Relaxed point defects in GaGe15Nb16Co16 (P-42m)

Each is one defect in a periodic cell, named by the atoms that it adds and removes. Nearby atoms may have rearranged, and its site needn't be the most stable one. Unless it was free, the lattice is the bulk crystal's, which may come from another functional.

One Nb vacancy (Co32Ga2Ge30Nb31), relaxed in PBEsol:
95
Lattice="0 0 11.2909 0 -11.2898 -5.6455 11.2898 0 5.6455" pbc="T T T"
Ga 0.028 -11.262 -5.611
Co 1.544 -9.746 -4.098
Nb 0.018 -11.272 -2.793
Co 4.154 -9.801 -1.5
Co 1.489 -7.136 -1.5
Nb 2.779 -11.274 -0.019
Ge 5.615 -11.264 -0.034
Nb 8.477 -11.276 0
Nb 0.016 -8.511 -0.019
Ge 2.82 -8.469 0.016
Nb 5.624 -8.439 -0.025
Ge 0.026 -5.675 -0.034
Nb 2.851 -5.666 -0.025
Ge 5.657 -5.633 0.014
Nb 0.014 -2.813 0
Co 1.422 -9.868 1.429
Co 7.028 -9.873 1.383
Co 4.243 -7.047 1.41
Co 1.417 -4.262 1.383
Co 7.055 -4.234 1.423
Nb 0.004 -11.286 2.839
Ge 2.822 -11.281 2.824
Nb 5.641 -11.288 2.804
Ge 8.465 -11.286 2.814
Ge 0.009 -8.468 2.824
Nb 2.824 -8.466 2.826
Ge 5.633 -8.468 2.821
Nb 8.44 -8.466 2.813
Ge 11.25 -8.463 2.828
Ge 2.821 -5.656 2.821
Nb 0.002 -5.649 2.804
Nb 5.641 -5.649 2.838
Ge 8.465 -5.65 2.829
Ge 0.004 -2.824 2.814
Nb 2.824 -2.85 2.813
Ge 5.64 -2.825 2.829
Nb 8.464 -2.826 2.843
Ge 2.826 -0.04 2.828
Co 4.243 -9.887 4.235
Co 9.851 -9.87 4.217
Co 1.403 -7.047 4.235
Co 9.895 -4.257 4.239
Co 1.42 -1.439 4.217
Co 7.033 -1.395 4.239
Co 7.03 -7.059 4.256
Co 4.231 -4.26 4.256
Ge 2.829 -8.461 5.624
Ge 8.468 -8.475 5.641
Nb 8.466 -5.659 5.644
Ge 2.815 -2.822 5.641
Nb 5.631 -2.823 5.644
Ge 8.467 -2.822 5.648
Nb 2.842 -11.268 5.671
Nb 5.629 -8.499 5.665
Nb 0.022 -8.448 5.671
Nb 2.791 -5.66 5.665
Ge 5.617 -5.673 5.675
Co 9.898 -7.058 7.031
Co 4.232 -1.391 7.031
Co 7.061 -9.886 7.053
Co 4.159 -7.131 7.133
Co 7.034 -4.256 7.05
Co 1.404 -4.229 7.053
Co 9.879 -1.411 7.069
Nb 5.63 -11.274 8.438
Nb 0.016 -5.66 8.438
Ge 8.47 -11.286 8.476
Ge 5.671 -8.467 8.465
Nb 8.486 -8.467 8.462
Nb 5.628 -5.662 8.493
Ge 8.468 -5.65 8.459
Ge 2.823 -5.619 8.465
Ge 0.004 -2.82 8.476
Nb 2.823 -2.804 8.462
Ge 5.64 -2.822 8.459
Nb 8.465 -2.825 8.457
Co 9.884 -9.853 9.89
Co 7.06 -7.046 9.88
Co 4.244 -4.23 9.88
Co 9.872 -4.234 9.865
Co 1.437 -1.406 9.89
Co 7.056 -1.418 9.865
Ge 8.466 -8.461 11.287
Nb 8.466 -5.636 11.289
Ge 11.275 -5.63 11.273
Ge 2.829 -2.823 11.287
Nb 5.654 -2.824 11.289
Ge 8.467 -2.823 11.293
Nb 11.279 -2.811 11.291
Ge 5.659 -0.015 11.273
Nb 8.478 -0.011 11.291
Ga 11.274 -0.016 11.308
Co 9.869 -7.045 12.695
Co 4.244 -1.421 12.695
Co 9.854 -1.436 12.734

One Co vacancy (Co31Ga2Ge30Nb32), relaxed in PBEsol:
95
Lattice="0 0 11.2909 0 -11.2898 -5.6455 11.2898 0 5.6455" pbc="T T T"
Nb 0.086 -11.204 -2.896
Nb 2.716 -8.573 -2.925
Co 4.212 -9.87 -1.437
Co 1.42 -7.078 -1.437
Nb 2.806 -11.282 0.01
Ge 5.635 -11.286 -0.006
Nb 8.47 -11.279 0.01
Nb 0.007 -8.483 0.01
Ge 2.822 -8.467 -0.031
Nb 5.641 -8.473 -0.007
Ge 0.004 -5.655 -0.006
Nb 2.817 -5.649 -0.007
Ge 5.643 -5.647 -0.002
Nb 0.011 -2.82 0.01
Co 1.432 -9.858 1.426
Co 7.051 -9.876 1.41
Co 4.23 -7.059 1.404
Co 1.414 -4.239 1.41
Co 7.054 -4.236 1.41
Nb 0.011 -11.279 2.812
Ge 2.825 -11.288 2.846
Nb 5.645 -11.286 2.825
Ge 8.487 -11.287 2.824
Ge 0.002 -8.465 2.846
Nb 2.82 -8.47 2.815
Ge 5.636 -8.469 2.825
Nb 8.455 -8.469 2.813
Ge 11.267 -8.449 2.837
Ge 2.821 -5.654 2.825
Nb 0.004 -5.645 2.825
Nb 5.643 -5.647 2.821
Ge 8.471 -5.647 2.821
Ge 0.002 -2.803 2.824
Nb 2.821 -2.835 2.813
Ge 5.643 -2.818 2.821
Nb 8.469 -2.821 2.83
Ge 2.841 -0.023 2.837
Co 9.876 -9.867 4.2
Co 7.052 -7.056 4.235
Co 4.234 -4.237 4.235
Co 9.883 -4.235 4.237
Co 1.423 -1.414 4.2
Co 7.055 -1.407 4.237
Co 4.222 -9.886 4.252
Co 1.404 -7.068 4.252
Nb 8.479 -11.284 5.644
Ge 2.838 -8.452 5.623
Ge 8.477 -8.469 5.639
Ge 0 -5.66 5.646
Ge 5.64 -5.65 5.649
Nb 8.47 -5.645 5.647
Nb 0.005 -2.811 5.644
Ge 2.821 -2.813 5.639
Nb 5.644 -2.82 5.647
Ga -0.001 -0.001 5.621
Ga 11.269 -0.021 5.624
Nb 2.743 -11.207 5.728
Nb 0.083 -8.547 5.728
Nb 5.654 -8.474 5.651
Nb 2.816 -5.636 5.651
Ge 8.475 -2.815 5.655
Co 7.055 -9.875 7.058
Co 4.211 -7.079 7.063
Co 9.882 -7.058 7.06
Co 1.414 -4.235 7.058
Co 7.053 -4.237 7.059
Co 4.232 -1.408 7.06
Co 9.886 -1.404 7.088
Nb 5.656 -11.284 8.463
Ge 8.481 -11.283 8.477
Ge 5.618 -8.469 8.466
Nb 8.466 -8.469 8.466
Ge 2.821 -5.672 8.466
Nb 5.64 -5.65 8.464
Nb 0.005 -5.634 8.463
Ge 8.468 -5.646 8.47
Ge 0.006 -2.809 8.477
Nb 2.82 -2.824 8.466
Ge 5.643 -2.822 8.47
Nb 8.468 -2.822 8.472
Co 9.887 -9.844 9.89
Co 7.051 -7.06 9.878
Co 4.23 -4.239 9.878
Co 9.882 -4.236 9.88
Co 1.446 -1.403 9.89
Co 7.053 -1.408 9.88
Ge 8.485 -8.465 11.291
Nb 8.469 -5.646 11.292
Ge 2.825 -2.805 11.291
Nb 5.644 -2.821 11.292
Ge 8.471 -2.819 11.294
Ge 5.63 0 11.291
Co 9.893 -7.067 12.691
Co 4.223 -1.397 12.691
Co 9.867 -1.423 12.719

One Ga vacancy (Co32GaGe30Nb32), relaxed in PBEsol:
95
Lattice="0 0 11.2909 0 -11.2898 -5.6455 11.2898 0 5.6455" pbc="T T T"
Nb 2.796 -8.494 -2.85
Co 4.225 -9.881 -1.422
Co 1.409 -7.065 -1.422
Nb 0 -8.482 0
Ge 2.82 -8.469 -0.008
Nb 5.639 -8.469 -0.008
Ge 8.466 -8.466 0.02
Ge 0 -5.658 0
Nb 2.82 -5.651 -0.008
Nb 0 -2.833 0
Ge 2.823 -2.823 0.02
Co 1.426 -9.864 1.429
Co 7.049 -9.883 1.403
Co 4.236 -7.054 1.405
Co 1.406 -4.241 1.403
Ge 2.82 -11.265 2.826
Ge 8.469 -11.265 2.82
Ge 0.024 -8.469 2.826
Nb 2.83 -8.459 2.824
Ge 5.645 -8.468 2.823
Nb 8.459 -8.459 2.822
Ge 11.265 -8.469 2.82
Ge 2.822 -5.645 2.823
Nb 5.645 -5.645 2.823
Ge 8.468 -5.645 2.823
Ge 0.024 -2.82 2.82
Nb 2.83 -2.83 2.822
Ge 5.645 -2.822 2.823
Nb 8.459 -2.83 2.824
Nb 0 0 2.848
Ge 2.82 -0.024 2.82
Co 4.241 -9.883 4.243
Co 9.864 -9.864 4.217
Co 7.054 -7.054 4.241
Co 1.406 -7.049 4.243
Co 4.236 -4.236 4.241
Co 9.883 -4.241 4.243
Co 1.426 -1.426 4.217
Co 7.049 -1.406 4.243
Nb 0 -8.457 5.645
Ge 2.823 -8.466 5.626
Ge 0 -5.632 5.645
Ge 5.645 -5.645 5.648
Nb 0 -2.808 5.645
Ge 8.466 -2.823 5.626
Ga 0 0 5.645
Nb 2.808 0 5.645
Ge 5.632 0 5.645
Nb 8.457 0 5.645
Nb 5.651 -8.469 5.653
Ge 8.469 -8.469 5.654
Nb 8.469 -5.651 5.653
Nb 2.82 -5.639 5.653
Ge 2.82 -2.82 5.654
Nb 5.639 -2.82 5.653
Co 1.411 -9.879 7.055
Co 7.065 -9.881 7.068
Co 4.23 -7.06 7.056
Co 9.881 -7.065 7.068
Co 1.409 -4.225 7.068
Co 7.06 -4.23 7.056
Co 4.225 -1.409 7.068
Co 9.879 -1.411 7.055
Nb 8.494 -2.796 8.441
Nb 0 0 8.443
Nb 5.645 -11.285 8.468
Ge 5.645 -8.465 8.468
Nb 8.494 -8.494 8.495
Nb 0.005 -5.645 8.468
Ge 2.825 -5.645 8.468
Nb 5.645 -5.645 8.468
Ge 8.465 -5.645 8.468
Nb 11.285 -5.645 8.468
Nb 2.796 -2.796 8.495
Ge 5.645 -2.825 8.468
Nb 5.645 -0.005 8.468
Co 9.879 -9.879 9.881
Co 7.06 -7.06 9.881
Co 4.23 -4.23 9.881
Co 9.881 -4.225 9.869
Co 1.411 -1.411 9.881
Co 7.065 -1.409 9.869
Ge 5.645 -5.645 11.288
Nb 8.469 -5.639 11.283
Nb 5.651 -2.82 11.283
Ge 8.469 -2.82 11.283
Nb 2.833 0 11.291
Ge 5.658 0 11.291
Nb 8.482 0 11.291
Co 9.883 -7.049 12.694
Co 7.054 -4.236 12.696
Co 4.241 -1.406 12.694
Co 9.864 -1.426 12.719
Ge 11.265 -2.82 14.116
Ge 8.469 -0.024 14.116

One Ge vacancy (Co32Ga2Ge29Nb32), relaxed in PBEsol:
95
Lattice="0 0 11.2909 0 -11.2898 -5.6455 11.2898 0 5.6455" pbc="T T T"
Co 1.447 -9.873 -4.196
Co 4.218 -9.891 -1.434
Co 1.42 -7.044 -1.418
Ga 0.001 -11.264 -0.005
Nb 2.808 -11.281 0.021
Nb 8.479 -11.284 0.001
Ge 2.794 -8.468 -0.003
Nb 5.611 -8.501 -0.038
Nb 2.828 -5.645 0
Ge 2.794 -2.822 0.003
Ga 0.001 -0.026 0.005
Co 1.439 -9.866 1.426
Co 7.038 -9.88 1.397
Co 4.232 -7.066 1.398
Co 9.883 -7.058 1.411
Co 1.42 -4.246 1.418
Co 7.044 -4.229 1.413
Co 4.218 -1.399 1.434
Ge 0.002 -8.471 2.836
Nb 2.826 -8.468 2.83
Ge 5.643 -8.469 2.809
Nb 8.457 -8.465 2.807
Nb 0 -5.653 2.831
Ge 2.823 -5.665 2.823
Nb 5.644 -5.652 2.815
Ge 8.467 -5.645 2.82
Nb 2.821 -2.866 2.819
Ge 11.288 -8.466 2.852
Ge 5.644 -2.823 2.852
Co 4.232 -9.881 4.235
Co 9.853 -9.865 4.207
Co 1.419 -7.066 4.248
Co 7.052 -7.054 4.227
Co 4.231 -4.245 4.227
Co 9.876 -4.236 4.228
Co 1.447 -1.417 4.196
Co 7.058 -1.407 4.227
Nb 5.651 -8.461 5.638
Ge 8.468 -8.468 5.641
Nb 2.817 -5.645 5.645
Ge 5.646 -5.645 5.645
Nb 8.467 -5.645 5.645
Ge 11.288 -5.645 5.645
Nb 0.035 -2.779 5.606
Ge 2.85 -2.818 5.637
Nb 11.283 -2.816 5.64
Ge 5.64 -0.026 5.641
Ge 5.64 -11.263 5.65
Nb 0.035 -8.511 5.685
Ge 2.85 -8.472 5.654
Nb 11.283 -8.473 5.651
Nb 5.651 -2.829 5.652
Ge 8.468 -2.822 5.65
Co 1.419 -4.224 7.043
Co 7.058 -9.883 7.064
Co 9.876 -7.054 7.063
Co 4.231 -7.045 7.064
Co 7.052 -4.236 7.064
Co 4.232 -1.409 7.056
Co 9.853 -1.424 7.084
Ge 5.644 -8.467 8.439
Ge 11.288 -2.824 8.439
Nb 8.47 -8.466 8.469
Nb 2.821 -8.424 8.472
Nb 0 -5.637 8.46
Ge 2.823 -5.625 8.468
Nb 5.644 -5.638 8.476
Ge 8.467 -5.645 8.471
Ge 0.002 -2.819 8.454
Nb 2.826 -2.822 8.461
Ge 5.643 -2.82 8.482
Nb 8.457 -2.825 8.484
Nb 0.003 0 8.468
Ge 2.824 0 8.468
Nb 5.641 0 8.468
Ge 8.45 0 8.468
Nb 11.259 0 8.468
Co 9.872 -9.863 9.875
Co 7.044 -7.061 9.878
Co 4.232 -4.223 9.893
Co 9.883 -4.231 9.88
Co 1.439 -1.424 9.865
Co 7.038 -1.41 9.894
Ge 8.467 -8.465 11.287
Ge 5.647 -5.645 11.291
Nb 8.466 -5.645 11.291
Ge 11.287 -5.645 11.291
Nb 5.611 -2.789 11.329
Ge 8.467 -2.825 11.295
Nb 2.808 -0.009 11.27
Nb 8.479 -0.006 11.29
Co 9.872 -1.427 12.707
Nb 8.47 -2.824 14.113
Nb 5.679 0 14.114
Ge 8.486 0 14.114
